Relaxed structures: Mg3Y2As4

In Mg3Y2As4, every As atom was replaced by P, Sb or Bi. Each began in the structure of Mg3Y2As4, and the atoms and the lattice relaxed within its symmetry.

Mg3Y2As4 (P-43m), relaxed in r2SCAN (VASP):
{"group": "P-43m", "cell": {"a": 6.385}, "sites": [["As", "4e", 0.2445, 0.2445, 0.2445], ["Mg", "3d", 0, 0, 0.5], ["Y", "1a", 0, 0, 0], ["Y", "1b", 0.5, 0.5, 0.5]]}

Mg3Y2P4 (P-43m), relaxed in PBE (VASP):
{"group": "P-43m", "cell": {"a": 6.237}, "sites": [["Mg", "3d", 0, 0, 0.5], ["P", "4e", 0.2437, 0.2437, 0.2437], ["Y", "1a", 0, 0, 0], ["Y", "1b", 0.5, 0.5, 0.5]]}

Mg3Y2Sb4 (P-43m), relaxed in PBE (VASP):
{"group": "P-43m", "cell": {"a": 6.851}, "sites": [["Mg", "3d", 0, 0, 0.5], ["Sb", "4e", 0.2468, 0.2468, 0.2468], ["Y", "1a", 0, 0, 0], ["Y", "1b", 0.5, 0.5, 0.5]]}

Mg3Y2Bi4 (P-43m), relaxed in PBE (VASP):
{"group": "P-43m", "cell": {"a": 6.981}, "sites": [["Bi", "4e", 0.2481, 0.2481, 0.2481], ["Mg", "3d", 0, 0, 0.5], ["Y", "1a", 0, 0, 0], ["Y", "1b", 0.5, 0.5, 0.5]]}

Mg3Y2P4 (P-43m), held on the lattice of Mg3Y2As4, relaxed in r2SCAN (VASP):
{"group": "P-43m", "cell": {"a": 6.386}, "sites": [["Mg", "3d", 0, 0, 0.5], ["P", "4e", 0.2416, 0.2416, 0.2416], ["Y", "1a", 0, 0, 0], ["Y", "1b", 0.5, 0.5, 0.5]]}

Mg3Y2P4 (P-43m), held on the lattice of Mg3Y2As4, relaxed in PBE (VASP):
{"group": "P-43m", "cell": {"a": 6.417}, "sites": [["Mg", "3d", 0, 0, 0.5], ["P", "4e", 0.2419, 0.2419, 0.2419], ["Y", "1a", 0, 0, 0], ["Y", "1b", 0.5, 0.5, 0.5]]}
